Relaxed point defects in CdCaO2 (Fd-3m)

Each is one defect in a periodic cell, named by the atoms that it adds and removes. Nearby atoms may have rearranged, and its site needn't be the most stable one. Unless it was free, the lattice is the bulk crystal's, which may come from another functional.

F in place of one O atom (Ca16Cd16FO31, charge +1), loosely relaxed in r2SCAN+rVV10:
64
Lattice="0 9.4522 0 -9.4522 0 0 0 0 9.4522" pbc="T T T"
O -7.106 0.02 0.014
O -9.434 2.348 0.014
O -4.751 2.373 0.023
O -7.081 4.703 0.023
Ca -4.722 4.731 0.001
O -2.371 4.725 0.008
O -4.728 7.083 0.008
O -9.434 0.02 2.347
F -7.172 2.282 2.278
O -4.752 0.024 2.368
Cd -4.625 2.361 2.359
O -2.336 2.38 2.376
Ca -0.06 2.359 2.354
O -9.429 4.703 2.368
O -4.749 4.704 2.358
Ca -2.358 4.739 2.358
Cd -7.092 4.828 2.359
O -7.072 7.118 2.376
Ca -4.713 7.095 2.358
O -2.375 7.078 2.352
Cd -0.016 7.097 2.358
Ca -7.096 9.393 2.355
Cd -2.357 9.436 2.358
O -7.08 0.025 4.699
Ca -4.722 0.002 4.726
O -2.37 0.014 4.719
Cd -0.002 -0.001 4.722
O -9.428 2.373 4.699
O -4.749 2.36 4.701
Ca -2.357 2.362 4.737
Ca -9.45 4.731 4.727
O -7.093 4.704 4.701
Cd -4.721 4.732 4.729
O -2.353 4.713 4.709
O -9.44 7.083 4.72
Ca -7.092 7.096 4.736
O -4.742 7.1 4.709
Cd -2.365 7.089 4.731
Cd -7.092 2.362 4.825
O -4.729 0.014 7.078
O -7.073 2.379 7.114
Ca -4.714 2.362 7.094
O -2.376 2.356 7.075
Cd -0.017 2.362 7.092
O -9.439 4.724 7.079
Ca -7.092 4.738 7.093
O -4.741 4.713 7.097
Cd -2.363 4.736 7.085
O -7.098 7.077 7.075
Cd -4.718 7.09 7.085
O -2.354 7.1 7.094
Ca -0.005 7.083 7.08
Cd -7.091 9.436 7.093
Ca -2.369 9.449 7.08
O -0.005 9.448 7.089
Cd -4.73 0 9.447
Ca -7.095 2.359 9.389
Cd -2.356 2.363 9.433
Cd -0.002 4.724 9.446
Cd -7.091 7.097 9.433
Ca -2.368 7.085 9.444
O -0.004 7.092 9.445
O -2.363 9.449 9.445
Ca -0.009 9.446 9.444

F in place of one O atom (Ca16Cd16FO31, charge -1), loosely relaxed in r2SCAN+rVV10:
64
Lattice="0 9.4522 0 -9.4522 0 0 0 0 9.4522" pbc="T T T"
Cd -4.749 0.016 0.014
Ca -0.002 0.009 0.005
O -4.775 2.376 0
Cd -2.408 2.373 0
Cd -9.449 4.717 0.013
O -7.088 4.688 0
Ca -4.735 4.727 0.035
O -2.372 4.746 0.016
Cd -7.094 7.055 0
O -4.721 7.091 0.016
Ca -2.371 7.095 0.011
F -7.504 1.96 1.954
Ca -0.153 2.348 2.347
O -4.606 4.858 2.349
Ca -7.117 9.31 2.346
O -4.773 0.006 2.373
Cd -2.408 0.004 2.368
Cd -4.842 2.445 2.443
O -2.441 2.373 2.367
Cd -7.018 4.622 2.444
Ca -2.357 4.741 2.382
O -0.005 4.689 2.372
O -7.09 7.024 2.367
Ca -4.721 7.107 2.381
O -2.367 7.097 2.363
Cd -0.009 7.054 2.37
O -0.045 9.418 2.356
Cd -7.016 2.447 4.618
Cd -9.448 0.016 4.713
O -7.087 0.003 4.686
Ca -4.734 0.038 4.725
O -2.372 0.022 4.74
Ca -2.355 2.386 4.739
O -0.008 2.377 4.687
Ca -9.428 4.728 4.723
Cd -4.733 4.732 4.729
O -2.336 4.744 4.741
O -9.443 7.091 4.741
Ca -7.079 7.11 4.738
O -4.721 7.129 4.741
Cd -2.359 7.106 4.738
O -4.605 2.35 4.852
O -7.115 4.86 4.853
O -7.09 2.373 7.02
Cd -7.094 0.005 7.051
O -4.721 0.019 7.09
Ca -2.371 0.015 7.09
Ca -4.719 2.382 7.104
O -2.369 2.367 7.091
Cd -0.009 2.374 7.052
O -9.446 4.746 7.09
Ca -7.08 4.741 7.105
O -4.722 4.742 7.125
Cd -2.361 4.744 7.101
Ca -9.451 7.094 7.09
O -7.1 7.095 7.091
Cd -4.725 7.106 7.102
O -2.348 7.12 7.114
O -0.019 9.447 7.094
Ca -7.117 2.348 9.306
O -0.045 2.358 9.416
O -0.019 7.1 9.443
O -7.107 9.419 9.415
O -2.365 9.447 9.443

F in place of one O atom (Ca16Cd16FO31, charge +1), relaxed in HSE06:
64
Lattice="0 9.4522 0 -9.4522 0 0 0 0 9.4522" pbc="T T T"
O -7.101 0.016 0.011
O -9.438 2.352 0.011
O -4.753 2.368 0.024
O -7.085 4.701 0.024
O -2.372 4.725 0.008
O -4.729 7.082 0.008
O -9.438 0.016 2.349
F -7.169 2.285 2.282
O -4.753 0.027 2.365
Cd -4.601 2.361 2.356
O -2.329 2.379 2.374
Ca -0.068 2.354 2.35
O -9.427 4.701 2.365
O -4.753 4.701 2.357
Ca -2.358 4.742 2.36
Cd -7.093 4.853 2.356
O -7.074 7.124 2.374
Ca -4.711 7.096 2.36
O -2.372 7.081 2.354
Cd -0.018 7.096 2.359
Ca -7.1 9.385 2.35
Cd -2.358 9.436 2.359
O -7.085 0.027 4.698
Ca -4.727 0.001 4.723
O -2.371 0.012 4.72
O -9.426 2.369 4.698
O -4.753 2.361 4.696
Ca -2.357 2.364 4.738
O -7.093 4.7 4.696
Cd -4.722 4.732 4.728
O -2.356 4.714 4.712
Ca -0.001 4.727 4.723
O -9.441 7.082 4.72
Ca -7.09 7.096 4.738
O -4.739 7.097 4.712
Cd -2.365 7.089 4.73
Cd -0.004 9.449 4.723
Cd -7.093 2.36 4.849
O -4.728 0.013 7.079
O -7.075 2.378 7.12
Ca -4.712 2.364 7.093
O -2.373 2.356 7.078
Cd -0.018 2.363 7.092
O -9.441 4.725 7.079
Ca -7.09 4.742 7.093
O -4.739 4.714 7.093
Cd -2.364 4.733 7.085
O -7.097 7.081 7.078
Cd -4.72 7.089 7.085
O -2.357 7.097 7.093
Ca -0.004 7.087 7.083
Cd -7.09 9.436 7.092
Ca -2.367 9.449 7.083
O -0.002 9.451 7.088
O -2.362 -0.001 9.449
Ca -7.099 2.354 9.381
Cd -2.357 2.363 9.432
Ca -4.727 4.727 9.449
Cd -0.004 4.726 9.446
Cd -7.091 7.096 9.432
Ca -2.367 7.087 9.445
O -0.002 7.092 9.448
Cd -4.727 9.449 9.446
Ca -0.005 9.448 9.444

F in place of one O atom (Ca16Cd16FO31, charge -1), relaxed in HSE06:
64
Lattice="0 9.4522 0 -9.4522 0 0 0 0 9.4522" pbc="T T T"
Cd -4.748 0.017 0.014
O -4.771 2.373 0
Cd -2.409 2.37 0.001
Cd -9.448 4.717 0.013
O -7.091 4.694 0
Ca -4.733 4.731 0.032
O -2.368 4.74 0.007
Cd -7.094 7.056 0.001
O -4.723 7.096 0.007
Ca -2.371 7.093 0.003
F -7.519 1.947 1.94
Ca -0.158 2.347 2.344
O -4.586 4.88 2.338
Ca -7.119 9.308 2.344
O -4.77 0.006 2.37
Cd -2.409 0.004 2.367
O -2.435 2.375 2.371
O -0.007 4.696 2.37
Ca -2.352 4.752 2.375
O -7.089 7.031 2.371
Ca -4.713 7.113 2.375
O -2.359 7.105 2.356
Cd -0.008 7.056 2.367
O -0.049 9.416 2.354
Cd -4.843 2.462 2.46
Cd -7.004 4.623 2.461
Cd -7 2.465 4.619
Cd -9.448 0.017 4.714
O -7.089 0.003 4.691
Ca -4.732 0.034 4.728
O -2.368 0.011 4.736
O -0.01 2.375 4.691
Ca -9.43 4.732 4.728
Cd -4.746 4.719 4.716
O -2.34 4.74 4.737
O -4.723 7.124 4.737
Cd -2.365 7.098 4.73
O 0 7.096 4.736
Ca -2.349 2.379 4.75
Ca -7.085 7.116 4.75
O -4.584 2.339 4.875
O -7.126 4.882 4.876
O -7.089 2.375 7.025
Cd -7.094 0.005 7.052
O -4.724 0.01 7.094
Ca -2.372 0.007 7.089
Ca -4.711 2.378 7.111
O -2.361 2.359 7.1
Cd -0.008 2.371 7.052
O -4.724 4.74 7.12
Cd -2.366 4.735 7.095
O -0.001 4.74 7.093
Ca -7.085 4.753 7.111
O -7.104 7.103 7.1
Cd -4.729 7.098 7.095
O -2.353 7.11 7.106
Ca -0.004 7.092 7.089
O -0.017 9.447 7.091
Ca -7.118 2.347 9.302
O -0.049 2.357 9.412
O -0.017 7.096 9.443
O -7.107 9.416 9.412
O -2.368 9.446 9.443
Ca -0.01 0.002 9.45
